Relaxed structures from a DFT study of Na on Al's site in AlN (P63mc)

They can include metastable forms and reference structures, such as a clean host or a free molecule. Learned potentials proposed many of the starting structures, and made any amorphous part.

A periodic cell (Al149N150Na, net moment 2 μB), relaxed in r2SCAN:
300
Lattice="15.5355 0 0 -7.7677 13.4541 0 0 0 14.9367" pbc="T T T"
Al 0.01 1.8 0.004
Al 3.106 1.797 0.002
Al 6.205 1.792 0.001
Al 9.262 1.836 0.026
Al 12.481 1.846 0.032
Al -1.542 4.497 0.006
Al 1.555 4.483 0.002
Al 4.656 4.482 0.002
Al 7.753 4.495 0.005
Al 10.872 4.492 0.001
Al -3.108 7.177 0
Al -0.006 7.162 0.005
Al 3.1 7.17 0.001
Al 6.215 7.158 0.005
Al 9.321 7.176 0.001
Al 4.667 9.795 0.026
Al -4.66 9.865 0
Al 7.772 9.861 0.001
Al -6.198 12.562 0.006
Al -3.122 12.56 0.005
Al 6.285 12.578 0.032
N -0.002 1.794 1.903
N 3.105 1.795 1.902
N 6.214 1.794 1.902
N 9.319 1.799 1.911
N 12.435 1.802 1.914
N -1.552 4.486 1.904
N 1.553 4.484 1.902
N 4.659 4.484 1.901
N 7.765 4.486 1.903
N 10.874 4.485 1.902
N -3.108 7.175 1.901
N -0.002 7.17 1.905
N 3.106 7.176 1.902
N 6.214 7.173 1.903
N 9.32 7.175 1.901
N -4.662 9.867 1.901
N -1.555 9.866 1.899
N 1.551 9.862 1.904
N 4.663 9.863 1.911
N 7.767 9.866 1.902
N -6.213 12.558 1.904
N -3.113 12.559 1.905
N -0.005 12.558 1.904
N 6.224 12.559 1.914
N 3.124 12.568 2.148
Al 1.555 0.898 2.494
Al 4.66 0.897 2.492
Al 7.767 0.89 2.497
Al 10.877 0.903 2.532
Al 13.982 0.898 2.51
Al 0.001 3.589 2.494
Al 3.106 3.588 2.492
Al 6.212 3.587 2.492
Al 9.319 3.593 2.499
Al 12.429 3.596 2.502
Al -1.555 6.281 2.494
Al 1.553 6.278 2.492
Al 4.658 6.278 2.492
Al 7.768 6.279 2.494
Al 10.874 6.281 2.491
Al -3.106 8.97 2.488
Al -0.001 8.969 2.489
Al 3.1 8.973 2.497
Al 6.217 8.966 2.499
Al 9.322 8.969 2.491
Al -4.66 11.659 2.494
Al -1.554 11.66 2.489
Al 1.556 11.662 2.503
Al 4.667 11.66 2.532
Al 7.775 11.657 2.502
N 1.554 0.898 4.392
N 4.659 0.898 4.391
N 7.767 0.899 4.398
N 10.876 0.932 4.432
N 13.982 0.898 4.405
N 0 3.589 4.392
N 3.106 3.588 4.391
N 6.213 3.589 4.391
N 9.318 3.595 4.396
N 12.431 3.595 4.398
N -1.555 6.279 4.392
N 1.553 6.277 4.391
N 4.66 6.277 4.391
N 7.768 6.279 4.392
N 10.874 6.28 4.39
N -3.109 8.969 4.388
N -0.003 8.965 4.39
N 3.108 8.969 4.398
N 6.218 8.964 4.396
N 9.322 8.969 4.39
N 1.533 11.649 4.416
N 4.691 11.644 4.432
N -4.661 11.659 4.392
N -1.559 11.66 4.39
N 7.775 11.66 4.398
Al 3.108 12.558 4.937
Al 0.003 1.796 4.984
Al 3.108 1.795 4.981
Al 6.212 1.795 4.98
Al 9.316 1.803 4.995
Al 12.432 1.804 4.999
Al -1.551 4.489 4.984
Al 1.554 4.485 4.981
Al 4.659 4.485 4.981
Al 7.764 4.487 4.982
Al 10.874 4.489 4.983
Al -3.108 7.177 4.98
Al -0.001 7.175 4.979
Al 3.106 7.174 4.98
Al 6.214 7.172 4.982
Al 9.321 7.176 4.981
Al -4.66 9.866 4.98
Al -1.555 9.866 4.976
Al 1.548 9.862 4.985
Al 4.665 9.858 4.995
Al 7.77 9.864 4.983
Al -6.21 12.558 4.984
Al -3.108 12.558 4.979
Al -0.006 12.556 4.985
Al 6.224 12.556 4.999
N 0.004 1.797 6.881
N 3.106 1.795 6.88
N 6.209 1.797 6.877
N 9.316 1.799 6.892
N 12.433 1.799 6.895
N -1.552 4.487 6.882
N 1.554 4.484 6.88
N 4.659 4.484 6.88
N 7.765 4.487 6.88
N 10.874 4.488 6.881
N -3.108 7.176 6.88
N -0.001 7.174 6.878
N 3.107 7.171 6.877
N 6.214 7.173 6.88
N 9.321 7.176 6.88
N -4.661 9.866 6.88
N -1.556 9.865 6.875
N 1.552 9.861 6.884
N 4.662 9.86 6.892
N 7.77 9.865 6.881
N -6.212 12.559 6.882
N -3.109 12.558 6.878
N -0.006 12.559 6.884
N 3.108 12.558 6.865
N 6.221 12.559 6.895
Al 1.555 0.898 7.47
Al 4.659 0.897 7.468
Al 7.761 0.899 7.465
Al 10.873 0.892 7.46
Al 13.988 0.901 7.469
Al 0.001 3.59 7.47
Al 3.107 3.588 7.47
Al 6.212 3.588 7.469
Al 9.319 3.594 7.469
Al 12.429 3.595 7.47
Al -1.554 6.281 7.469
Al 1.552 6.278 7.468
Al 4.659 6.277 7.469
Al 7.767 6.279 7.47
Al 10.875 6.281 7.47
Al -3.107 8.97 7.469
Al -0.004 8.968 7.466
Al 3.105 8.963 7.465
Al 6.218 8.966 7.469
Al 9.323 8.969 7.47
Al -4.659 11.66 7.469
Al -1.557 11.658 7.466
Al 1.556 11.662 7.456
Al 4.655 11.662 7.46
Al 7.774 11.658 7.47
N 1.554 0.897 9.37
N 4.658 0.897 9.368
N 7.759 0.9 9.358
N 10.873 0.895 9.372
N 13.988 0.901 9.363
N 0 3.589 9.37
N 3.106 3.588 9.369
N 6.212 3.589 9.368
N 9.32 3.596 9.366
N 12.428 3.596 9.367
N -1.555 6.28 9.368
N 1.552 6.277 9.368
N 4.66 6.277 9.368
N 7.768 6.279 9.369
N 10.874 6.281 9.37
N -3.108 8.969 9.369
N -0.006 8.967 9.361
N 3.106 8.961 9.358
N 6.22 8.965 9.366
N 9.322 8.969 9.37
N -4.661 11.659 9.368
N -1.56 11.657 9.361
N 1.553 11.661 9.363
N 4.658 11.66 9.372
N 7.774 11.657 9.367
Al 9.31 1.799 9.935
Al 12.434 1.8 9.936
Al 1.551 9.86 9.942
Al 4.659 9.855 9.935
Al -0.008 12.559 9.942
Al 6.222 12.56 9.936
Al 0.003 1.796 9.958
Al 3.107 1.794 9.958
Al 6.21 1.794 9.957
Al -1.552 4.488 9.956
Al 1.553 4.486 9.958
Al 4.659 4.484 9.958
Al 7.764 4.486 9.956
Al 10.873 4.488 9.957
Al -3.107 7.177 9.958
Al -0.001 7.176 9.956
Al 3.105 7.173 9.957
Al 6.213 7.172 9.956
Al 9.321 7.176 9.958
Al -4.66 9.866 9.958
Al -1.554 9.867 9.958
Al 7.769 9.864 9.957
Al -6.211 12.557 9.956
Al -3.107 12.557 9.956
Al 3.101 12.554 9.957
N 9.303 1.804 11.83
N 12.442 1.803 11.832
N 1.553 9.847 11.828
N 4.66 9.847 11.83
N -0.018 12.568 11.828
N 6.229 12.565 11.832
N 0.002 1.795 11.86
N 3.105 1.795 11.858
N 6.209 1.796 11.857
N -1.551 4.487 11.856
N 1.553 4.484 11.858
N 4.658 4.484 11.858
N 7.762 4.487 11.856
N 10.873 4.484 11.859
N -3.108 7.175 11.858
N -0.002 7.171 11.854
N 3.106 7.17 11.857
N 6.213 7.171 11.856
N 9.32 7.175 11.859
N -4.662 9.866 11.858
N -1.554 9.867 11.858
N 7.766 9.866 11.859
N -6.212 12.559 11.856
N -3.112 12.559 11.854
N 3.104 12.556 11.888
Al 1.555 0.897 12.446
Al 4.658 0.896 12.446
Al 7.762 0.893 12.438
Al 10.87 0.925 12.371
Al 13.983 0.898 12.436
Al 0 3.59 12.446
Al 3.106 3.588 12.447
Al 6.211 3.587 12.447
Al 9.315 3.591 12.439
Al 12.431 3.593 12.439
Al -1.554 6.28 12.446
Al 1.551 6.278 12.446
Al 4.658 6.277 12.447
Al 7.766 6.278 12.445
Al 10.874 6.28 12.448
Al -3.106 8.97 12.448
Al 0.001 8.967 12.449
Al 3.1 8.968 12.438
Al 6.213 8.963 12.439
Al 9.322 8.969 12.448
Al 1.513 11.637 12.443
Al 4.682 11.643 12.371
Al -4.66 11.66 12.446
Al -1.556 11.663 12.449
Al 7.773 11.661 12.439
N 10.877 1.214 14.243
N 4.936 11.504 14.243
N 1.554 0.898 14.349
N 4.653 0.899 14.348
N 7.76 0.897 14.344
N 13.983 0.898 14.347
N 0 3.588 14.349
N 3.105 3.587 14.347
N 6.209 3.588 14.349
N 9.307 3.614 14.343
N 12.44 3.616 14.343
N -1.559 6.275 14.346
N 1.551 6.272 14.348
N 4.658 6.275 14.349
N 7.768 6.279 14.346
N 10.873 6.281 14.348
N -0.023 8.93 14.347
N 6.229 8.944 14.343
N -3.113 8.966 14.347
N 3.103 8.964 14.344
N 9.322 8.967 14.348
N 1.338 11.536 14.261
N -4.667 11.658 14.346
N -1.6 11.661 14.347
N 7.797 11.657 14.343
Al -1.555 9.866 14.931
Al 1.524 9.853 14.934
Al -0.027 12.539 14.934
Na 3.128 12.57 14.878

A periodic cell (Al149N150Na, charge -1, net moment 1 μB), relaxed in r2SCAN:
300
Lattice="15.5355 0 0 -7.7677 13.4541 0 0 0 14.9367" pbc="T T T"
Al -0.008 1.79 -0.001
Al 3.104 1.797 0.002
Al 6.212 1.803 0.002
Al -1.545 4.493 0.005
Al 1.554 4.482 0.002
Al 4.657 4.483 0.003
Al 7.757 4.498 0.006
Al -3.108 7.175 0.001
Al -0.002 7.161 0.006
Al 3.113 7.171 0.002
Al 6.22 7.161 0.006
Al 9.319 7.175 0
Al 1.55 9.798 0.027
Al -4.662 9.867 0.001
Al -1.556 9.866 0.002
Al -6.204 12.562 0.005
Al -3.122 12.564 0.006
Al -0.062 12.589 0.027
N 0 1.795 1.902
N 3.106 1.795 1.903
N 6.212 1.795 1.904
N 9.313 1.804 1.907
N 12.429 1.8 1.905
N -1.549 4.49 1.906
N 1.554 4.485 1.903
N 4.657 4.484 1.904
N 7.761 4.489 1.908
N 10.874 4.487 1.9
N -3.106 7.177 1.902
N -0.001 7.174 1.905
N 3.106 7.175 1.904
N 6.214 7.168 1.908
N 9.32 7.176 1.902
N -4.66 9.868 1.902
N -1.554 9.867 1.903
N 1.549 9.86 1.912
N 4.664 9.855 1.907
N 7.769 9.865 1.9
N -6.209 12.56 1.906
N -3.11 12.559 1.905
N -0.009 12.558 1.912
N 6.219 12.556 1.905
N 3.093 12.55 2.19
Al 1.55 0.898 2.49
Al 4.66 0.899 2.492
Al 7.775 0.902 2.497
Al 10.871 0.894 2.509
Al 13.972 0.892 2.484
Al -0.002 3.586 2.49
Al 3.105 3.588 2.492
Al 6.213 3.589 2.493
Al 9.319 3.589 2.49
Al 12.428 3.585 2.486
Al -1.555 6.278 2.494
Al 1.554 6.278 2.492
Al 4.66 6.278 2.493
Al 7.767 6.279 2.495
Al 10.874 6.278 2.488
Al -3.109 8.969 2.491
Al -0.003 8.967 2.499
Al 3.114 8.974 2.497
Al 6.214 8.968 2.49
Al 9.319 8.97 2.488
Al -4.663 11.661 2.494
Al -1.558 11.661 2.499
Al 1.551 11.66 2.538
Al 4.655 11.66 2.509
Al 7.764 11.662 2.486
N 1.554 0.898 4.391
N 4.657 0.898 4.392
N 7.764 0.897 4.4
N 10.872 0.937 4.425
N 13.982 0.898 4.392
N 0 3.589 4.391
N 3.106 3.588 4.392
N 6.211 3.589 4.393
N 9.316 3.597 4.392
N 12.431 3.597 4.39
N -1.555 6.28 4.393
N 1.552 6.277 4.392
N 4.659 6.277 4.393
N 7.768 6.28 4.394
N 10.874 6.282 4.389
N -3.109 8.969 4.391
N -0.007 8.962 4.397
N 3.104 8.968 4.4
N 6.219 8.961 4.392
N 9.323 8.969 4.389
N 1.51 11.636 4.44
N 4.694 11.639 4.425
N -4.661 11.659 4.393
N -1.565 11.659 4.397
N 7.776 11.659 4.39
Al 3.106 12.558 4.901
Al -0.003 1.793 4.976
Al 3.104 1.794 4.981
Al 6.212 1.795 4.98
Al 9.319 1.804 4.988
Al 12.43 1.802 4.984
Al -1.554 4.486 4.978
Al 1.552 4.484 4.981
Al 4.659 4.484 4.982
Al 7.766 4.487 4.98
Al 10.874 4.486 4.976
Al -3.109 7.175 4.98
Al -0.003 7.171 4.983
Al 3.106 7.174 4.98
Al 6.215 7.174 4.98
Al 9.321 7.176 4.979
Al -4.663 9.866 4.98
Al -1.557 9.865 4.983
Al 1.546 9.857 4.997
Al 4.667 9.861 4.988
Al 7.768 9.867 4.976
Al -6.215 12.558 4.978
Al -3.113 12.558 4.983
Al -0.013 12.557 4.997
Al 6.221 12.556 4.984
N 3.105 12.557 6.847
N 0.003 1.797 6.875
N 3.105 1.795 6.88
N 6.207 1.797 6.878
N 9.313 1.8 6.886
N 12.434 1.8 6.883
N -1.553 4.487 6.878
N 1.553 4.484 6.88
N 4.658 4.484 6.881
N 7.764 4.487 6.879
N 10.874 4.488 6.876
N -3.109 7.176 6.881
N -0.002 7.172 6.882
N 3.106 7.169 6.878
N 6.213 7.173 6.879
N 9.321 7.176 6.88
N -4.662 9.866 6.881
N -1.558 9.865 6.881
N 1.55 9.857 6.894
N 4.661 9.857 6.886
N 7.769 9.865 6.876
N -6.213 12.558 6.878
N -3.112 12.559 6.882
N -0.011 12.56 6.894
N 6.221 12.56 6.883
Al 10.874 0.89 7.448
Al 4.654 11.665 7.448
Al 1.551 0.897 7.468
Al 4.658 0.898 7.47
Al 7.762 0.902 7.466
Al 13.984 0.899 7.463
Al -0.002 3.587 7.468
Al 3.105 3.588 7.47
Al 6.212 3.589 7.469
Al 9.32 3.592 7.467
Al 12.427 3.59 7.467
Al -1.556 6.277 7.47
Al 1.553 6.277 7.47
Al 4.66 6.278 7.469
Al 7.767 6.279 7.469
Al 10.873 6.278 7.47
Al -3.11 8.969 7.471
Al -0.005 8.966 7.471
Al 3.108 8.963 7.466
Al 6.216 8.968 7.467
Al 9.319 8.97 7.47
Al -4.664 11.66 7.47
Al -1.56 11.659 7.471
Al 1.561 11.665 7.452
Al 7.768 11.659 7.467
N 1.553 0.897 9.367
N 4.658 0.898 9.369
N 7.759 0.902 9.358
N 10.874 0.896 9.354
N 13.987 0.901 9.354
N -0.001 3.588 9.367
N 3.105 3.588 9.37
N 6.212 3.589 9.368
N 9.32 3.595 9.362
N 12.427 3.595 9.362
N -1.556 6.279 9.369
N 1.552 6.277 9.369
N 4.66 6.277 9.368
N 7.767 6.279 9.367
N 10.873 6.28 9.37
N -3.11 8.969 9.371
N -0.008 8.965 9.367
N 3.107 8.961 9.358
N 6.219 8.966 9.362
N 9.321 8.969 9.37
N -4.663 11.66 9.369
N -1.562 11.657 9.367
N 1.555 11.662 9.364
N 4.659 11.661 9.354
N 7.772 11.657 9.362
Al 9.319 1.796 9.943
Al 12.43 1.795 9.943
Al 1.555 9.86 9.935
Al 4.661 9.865 9.943
Al -0.006 12.563 9.935
Al 6.215 12.56 9.943
Al -0.003 1.793 9.959
Al 3.104 1.794 9.96
Al 6.212 1.796 9.959
Al -1.556 4.483 9.959
Al 1.551 4.484 9.96
Al 4.66 4.485 9.96
Al 7.768 4.485 9.959
Al 10.874 4.483 9.961
Al -3.109 7.174 9.961
Al -0.002 7.173 9.958
Al 3.107 7.174 9.959
Al 6.214 7.177 9.959
Al 9.319 7.175 9.961
Al -4.664 9.867 9.961
Al -1.556 9.866 9.959
Al 7.765 9.868 9.961
Al -6.218 12.557 9.959
Al -3.111 12.558 9.958
Al 3.114 12.562 9.963
N 9.302 1.804 11.825
N 12.443 1.803 11.826
N 1.553 9.849 11.829
N 4.659 9.846 11.825
N -0.016 12.566 11.829
N 6.229 12.567 11.826
N 0.002 1.796 11.857
N 3.105 1.795 11.859
N 6.208 1.796 11.859
N -1.552 4.487 11.856
N 1.553 4.484 11.859
N 4.658 4.484 11.858
N 7.763 4.488 11.855
N 10.874 4.484 11.86
N -3.108 7.176 11.86
N -0.001 7.172 11.857
N 3.106 7.17 11.858
N 6.214 7.172 11.855
N 9.32 7.176 11.86
N -4.661 9.867 11.86
N -1.554 9.867 11.86
N 7.766 9.867 11.86
N -6.212 12.559 11.856
N -3.111 12.559 11.857
N 3.11 12.56 11.874
Al 1.55 0.897 12.449
Al 4.659 0.899 12.449
Al 7.772 0.902 12.439
Al 13.975 0.894 12.444
Al -0.003 3.586 12.449
Al 3.105 3.588 12.448
Al 6.214 3.59 12.448
Al -1.555 6.276 12.448
Al 1.554 6.277 12.449
Al 4.662 6.279 12.448
Al 0.002 8.966 12.441
Al 3.113 8.972 12.439
Al -4.664 11.662 12.448
Al -1.556 11.665 12.441
Al 1.541 11.654 12.371
Al 10.874 0.932 12.456
Al 9.318 3.585 12.454
Al 12.429 3.582 12.454
Al 7.766 6.278 12.45
Al 10.873 6.276 12.452
Al -3.109 8.969 12.45
Al 6.209 8.969 12.454
Al 9.317 8.971 12.452
Al 4.69 11.643 12.456
Al 7.762 11.665 12.454
N 1.274 11.5 14.239
N 1.557 0.901 14.35
N 7.762 0.906 14.345
N 13.983 0.899 14.345
N 10.863 1.154 14.262
N 0.005 3.59 14.35
N 3.106 3.588 14.348
N 6.207 3.593 14.349
N 9.292 3.634 14.349
N 12.452 3.628 14.35
N -1.551 6.285 14.348
N 4.66 6.271 14.349
N 7.767 6.279 14.349
N 10.875 6.285 14.35
N -0.015 8.946 14.344
N 6.239 8.922 14.349
N -3.108 8.97 14.35
N 3.111 8.961 14.345
N 9.326 8.968 14.35
N 4.877 11.523 14.262
N -4.655 11.66 14.348
N -1.582 11.661 14.344
N 7.814 11.662 14.35
N 4.658 0.901 14.351
N 1.555 6.276 14.351
Al 9.329 1.831 14.932
Al 12.416 1.813 14.929
Al 10.874 4.483 14.931
Al 4.696 9.856 14.932
Al 7.765 9.868 14.931
Na 3.089 12.548 14.918
Al 6.224 12.539 14.929

A periodic cell (Al149N150Na, charge -2), relaxed in r2SCAN:
300
Lattice="15.5355 0 0 -7.7677 13.4541 0 0 0 14.9367" pbc="T T T"
Al -0.007 1.791 0
Al 3.106 1.797 0.003
Al 6.218 1.791 0
Al -1.545 4.494 0.006
Al 1.555 4.483 0.003
Al 4.656 4.483 0.003
Al 7.756 4.494 0.006
Al -3.107 7.175 0
Al -0.004 7.162 0.006
Al 3.106 7.182 0
Al 6.216 7.162 0.006
Al 9.318 7.175 0
Al -4.662 9.869 0
Al -6.203 12.562 0.006
Al -3.122 12.562 0.006
Na 3.106 12.558 0.006
N 0.001 1.796 1.904
N 3.106 1.797 1.905
N 6.21 1.796 1.904
N 9.314 1.804 1.906
N 12.433 1.804 1.906
N -1.548 4.49 1.909
N 1.554 4.484 1.905
N 4.657 4.484 1.905
N 7.76 4.49 1.909
N 10.873 4.487 1.902
N -3.108 7.175 1.903
N -0.002 7.168 1.909
N 3.106 7.173 1.904
N 6.213 7.168 1.909
N 9.319 7.175 1.903
N -4.662 9.867 1.903
N -1.557 9.865 1.902
N 1.547 9.856 1.906
N 4.665 9.856 1.906
N 7.768 9.865 1.902
N -6.208 12.561 1.909
N -3.116 12.561 1.909
N -0.013 12.558 1.906
N 6.225 12.558 1.906
N 3.106 12.557 2.231
Al 1.551 0.898 2.491
Al 4.661 0.898 2.491
Al 7.775 0.892 2.483
Al 10.873 0.898 2.51
Al 13.972 0.892 2.483
Al -0.001 3.586 2.491
Al 3.106 3.588 2.492
Al 6.213 3.586 2.491
Al 9.318 3.586 2.486
Al 12.429 3.586 2.486
Al -1.555 6.279 2.494
Al 1.554 6.28 2.491
Al 4.658 6.28 2.491
Al 7.766 6.279 2.494
Al 10.873 6.277 2.487
Al -3.107 8.971 2.487
Al 0.001 8.969 2.486
Al 3.106 8.98 2.483
Al 6.21 8.969 2.486
Al 9.318 8.971 2.487
Al -4.662 11.661 2.494
Al -1.554 11.663 2.486
Al 1.552 11.66 2.51
Al 4.66 11.66 2.51
Al 7.765 11.663 2.486
N 1.555 0.899 4.393
N 4.657 0.898 4.393
N 7.764 0.899 4.394
N 13.983 0.899 4.394
N 10.873 0.95 4.428
N 0.001 3.59 4.393
N 3.106 3.588 4.394
N 6.21 3.589 4.393
N 9.315 3.6 4.391
N 12.432 3.6 4.391
N -1.557 6.28 4.394
N 1.552 6.276 4.393
N 4.659 6.276 4.393
N 7.768 6.28 4.394
N 10.873 6.282 4.39
N -3.111 8.968 4.39
N -0.009 8.959 4.392
N 3.106 8.967 4.394
N 6.221 8.959 4.391
N 9.322 8.968 4.39
N 1.506 11.634 4.428
N 4.705 11.634 4.428
N -4.662 11.659 4.394
N -1.568 11.659 4.392
N 7.779 11.659 4.391
Al 3.106 12.557 4.863
Al -0.003 1.793 4.976
Al 3.106 1.794 4.981
Al 6.214 1.793 4.976
Al 9.317 1.804 4.984
Al 12.43 1.804 4.984
Al -1.554 4.487 4.979
Al 1.552 4.485 4.981
Al 4.659 4.485 4.981
Al 7.765 4.487 4.979
Al 10.873 4.486 4.975
Al -3.109 7.176 4.979
Al -0.003 7.174 4.979
Al 3.106 7.177 4.976
Al 6.214 7.174 4.979
Al 9.321 7.176 4.979
Al -4.662 9.866 4.979
Al -1.555 9.866 4.975
Al 1.545 9.859 4.984
Al 4.666 9.859 4.984
Al 7.767 9.866 4.975
Al -6.213 12.557 4.979
Al -3.111 12.557 4.979
Al -0.011 12.555 4.984
Al 6.223 12.555 4.984
N 3.106 12.557 6.828
N 0.004 1.797 6.876
N 3.106 1.795 6.881
N 6.207 1.797 6.876
N 9.312 1.802 6.883
N 12.435 1.802 6.883
N -1.552 4.487 6.879
N 1.553 4.484 6.881
N 4.658 4.484 6.881
N 7.764 4.487 6.879
N 10.873 4.488 6.876
N -3.109 7.176 6.881
N -0.002 7.172 6.879
N 3.106 7.169 6.876
N 6.213 7.172 6.879
N 9.321 7.176 6.881
N -4.662 9.866 6.881
N -1.558 9.865 6.876
N 1.55 9.856 6.883
N 4.661 9.856 6.883
N 7.769 9.865 6.876
N -6.212 12.558 6.879
N -3.112 12.558 6.879
N -0.012 12.561 6.883
N 6.223 12.561 6.883
Al 10.873 0.885 7.441
Al 1.563 11.667 7.441
Al 4.649 11.667 7.441
Al 1.552 0.897 7.469
Al 4.66 0.897 7.469
Al 7.763 0.899 7.464
Al 13.984 0.899 7.464
Al -0.001 3.588 7.469
Al 3.106 3.588 7.471
Al 6.213 3.588 7.469
Al 9.32 3.589 7.468
Al 12.427 3.59 7.468
Al -1.555 6.279 7.471
Al 1.552 6.279 7.469
Al 4.659 6.279 7.469
Al 7.766 6.279 7.47
Al 10.873 6.278 7.472
Al -3.108 8.97 7.472
Al -0.003 8.969 7.468
Al 3.106 8.966 7.464
Al 6.214 8.969 7.468
Al 9.319 8.97 7.472
Al -4.662 11.661 7.471
Al -1.556 11.66 7.468
Al 7.768 11.66 7.468
N 10.873 0.894 9.347
N 1.555 11.662 9.347
N 4.657 11.662 9.347
N 1.553 0.898 9.368
N 4.658 0.898 9.368
N 7.76 0.901 9.353
N 13.987 0.901 9.353
N -0.001 3.589 9.368
N 3.106 3.588 9.37
N 6.212 3.589 9.368
N 9.32 3.595 9.362
N 12.426 3.595 9.362
N -1.556 6.279 9.368
N 1.552 6.278 9.368
N 4.659 6.278 9.368
N 7.767 6.279 9.368
N 10.873 6.28 9.371
N -3.109 8.969 9.371
N -0.007 8.967 9.362
N 3.106 8.962 9.353
N 6.219 8.967 9.362
N 9.321 8.969 9.371
N -4.662 11.66 9.369
N -1.56 11.657 9.362
N 7.772 11.657 9.362
Al 9.32 1.791 9.944
Al 12.427 1.791 9.944
Al 1.555 9.868 9.944
Al 4.657 9.868 9.944
Al 0.001 12.559 9.944
Al 6.21 12.559 9.944
Al -0.004 1.793 9.961
Al 3.106 1.793 9.962
Al 6.216 1.792 9.961
Al -1.557 4.484 9.961
Al 1.551 4.486 9.961
Al 4.66 4.486 9.961
Al 7.768 4.484 9.961
Al 10.873 4.482 9.964
Al -3.108 7.175 9.963
Al -0.001 7.178 9.961
Al 3.106 7.179 9.961
Al 6.213 7.178 9.961
Al 9.319 7.175 9.963
Al -4.662 9.867 9.963
Al -1.552 9.868 9.964
Al 7.763 9.868 9.964
Al -6.218 12.556 9.961
Al -3.106 12.556 9.961
Al 3.106 12.557 9.972
N 9.303 1.803 11.824
N 12.444 1.803 11.824
N 1.553 9.848 11.824
N 4.658 9.848 11.824
N -0.017 12.568 11.824
N 6.229 12.568 11.824
N 0.004 1.797 11.858
N 3.106 1.795 11.859
N 6.208 1.797 11.858
N -1.552 4.487 11.856
N 1.553 4.485 11.859
N 4.659 4.485 11.859
N 7.764 4.487 11.856
N 10.873 4.484 11.862
N -3.108 7.176 11.861
N -0.002 7.172 11.856
N 3.106 7.17 11.858
N 6.213 7.172 11.856
N 9.32 7.176 11.861
N -4.662 9.867 11.861
N -1.554 9.867 11.862
N 7.765 9.867 11.862
N -6.212 12.559 11.856
N -3.112 12.559 11.856
N 3.106 12.557 11.868
Al 7.774 0.893 12.444
Al 13.972 0.893 12.444
Al 3.106 3.588 12.449
Al 3.106 8.979 12.444
Al 1.55 0.896 12.451
Al 4.661 0.896 12.451
Al 10.873 0.92 12.466
Al -0.003 3.587 12.451
Al 6.215 3.587 12.451
Al 9.318 3.578 12.458
Al 12.429 3.578 12.458
Al -1.553 6.278 12.452
Al 1.552 6.281 12.451
Al 4.659 6.281 12.451
Al 7.764 6.278 12.452
Al 10.873 6.275 12.454
Al -3.105 8.972 12.454
Al 0.008 8.973 12.458
Al 6.203 8.973 12.458
Al 9.317 8.972 12.454
Al 1.533 11.649 12.466
Al 4.679 11.649 12.466
Al -4.662 11.663 12.452
Al -1.547 11.667 12.458
Al 7.758 11.667 12.458
N 7.759 0.901 14.346
N 13.988 0.901 14.345
N 10.873 1.167 14.263
N 3.106 3.588 14.349
N 3.106 8.961 14.345
N 1.319 11.526 14.263
N 4.892 11.526 14.263
N 1.558 0.903 14.351
N 4.653 0.903 14.351
N 0.006 3.59 14.351
N 6.205 3.59 14.351
N 9.29 3.633 14.352
N 12.457 3.633 14.352
N -1.554 6.278 14.35
N 1.554 6.271 14.351
N 4.657 6.271 14.351
N 7.765 6.278 14.35
N 10.873 6.283 14.352
N -0.025 8.921 14.352
N 6.237 8.921 14.352
N -3.112 8.967 14.352
N 9.324 8.967 14.352
N -4.662 11.662 14.35
N -1.609 11.664 14.352
N 7.821 11.664 14.352
Al 9.331 1.817 14.926
Al 12.416 1.817 14.926
Al 10.873 4.478 14.93
Al -1.549 9.87 14.93
Al 1.527 9.865 14.926
Al 4.684 9.865 14.926
Al 7.76 9.87 14.93
Al -0.015 12.536 14.926
Al 6.226 12.536 14.926
